Relaxed structures from a DFT study of AsH3 adsorbed on bare C54-TiSi2(001)

They can include metastable forms and reference structures, such as a clean host or a free molecule. Learned potentials proposed many of the starting structures, and made any amorphous part.

A slab (AsH3Si64Ti32), relaxed in RPBE with the first 48 atoms held:
100
Lattice="12.7079 0 0 -1.7856 12.6519 0 0 0 23.2944" pbc="T T F"
Si 5.026 0.257 5.064
Ti 2.271 0.791 5.064
Si 12.225 1.324 5.064
Si 9.568 1.839 5.064
Ti 6.813 2.372 5.064
Si 4.059 2.906 5.064
Si 1.402 3.42 5.064
Ti 11.355 3.954 5.064
Si 8.602 4.487 5.064
Si 5.944 5.002 5.064
Ti 3.19 5.535 5.064
Si 0.435 6.069 5.064
Si 10.486 6.583 5.064
Ti 7.733 7.117 5.064
Si 4.978 7.65 5.064
Si 2.321 8.165 5.064
Ti -0.433 8.698 5.064
Si 9.52 9.232 5.064
Si 6.863 9.746 5.064
Ti 4.109 10.28 5.064
Si 1.354 10.813 5.064
Si -1.302 11.327 5.064
Ti 8.651 11.861 5.064
Si 5.896 12.395 5.064
Ti 0 0 7.218
Si 9.954 0.534 7.218
Si 7.296 1.048 7.218
Ti 4.542 1.582 7.218
Si 1.788 2.115 7.218
Si 11.839 2.629 7.218
Ti 9.085 3.163 7.218
Si 6.33 3.697 7.218
Si 3.673 4.211 7.218
Ti 0.919 4.744 7.218
Si 10.872 5.278 7.218
Si 8.216 5.792 7.218
Ti 5.461 6.326 7.218
Si 2.707 6.86 7.218
Si 0.05 7.374 7.218
Ti 10.003 7.908 7.218
Si 7.249 8.441 7.218
Si 4.592 8.955 7.218
Ti 1.838 9.489 7.218
Si -0.917 10.023 7.218
Si 9.134 10.537 7.218
Ti 6.38 11.071 7.218
Si 3.626 11.604 7.218
Si 0.968 12.118 7.218
Si 3.609 0.532 9.363
Si 0.922 1.073 9.383
Si 8.14 2.097 9.392
Ti 2.722 3.16 9.436
Si -0.035 3.762 9.399
Si 10.009 4.238 9.392
Si 4.527 5.262 9.399
Si 1.854 5.788 9.373
Ti 11.801 6.344 9.354
Si 9.041 6.903 9.404
Si 6.387 7.386 9.379
Ti 3.644 7.918 9.41
Si 0.902 8.426 9.373
Si 10.953 8.921 9.405
Ti 8.193 9.49 9.358
Si 5.435 10.049 9.41
Si 2.776 10.542 9.377
Si 10.005 11.574 9.375
Si 7.337 12.068 9.408
Ti 4.581 12.643 9.354
Ti 10.894 1.588 9.461
Si 5.518 2.586 9.477
Ti 7.279 4.718 9.497
Ti 0.027 11.075 9.461
Si 11.406 0.045 11.524
Ti 8.682 0.756 11.516
Ti 0.368 2.411 11.498
Si 2.1 4.563 11.486
Ti 9.512 5.609 11.531
Si 6.7 6.215 11.503
Si 4.135 6.496 11.515
Ti 1.421 7.113 11.533
Ti 5.874 8.714 11.547
Si 3.162 9.368 11.525
Si 0.577 9.58 11.517
Ti 10.536 10.248 11.531
Ti 2.27 11.883 11.497
Si 5.952 1.145 11.62
Si 3.337 1.794 11.579
Si 10.388 3.099 11.56
Ti 4.904 3.974 11.642
Si -0.496 5.115 11.592
Si 11.387 7.585 11.579
Si 8.657 8.267 11.579
Si 7.74 10.697 11.604
Si 5.041 11.383 11.564
Si -0.52 12.608 11.553
Si 7.891 3.296 11.704
H 3.796 2.796 12.793
As 6.61 3.834 13.74
H 7.23 4.929 14.614
H 6.843 2.651 14.681
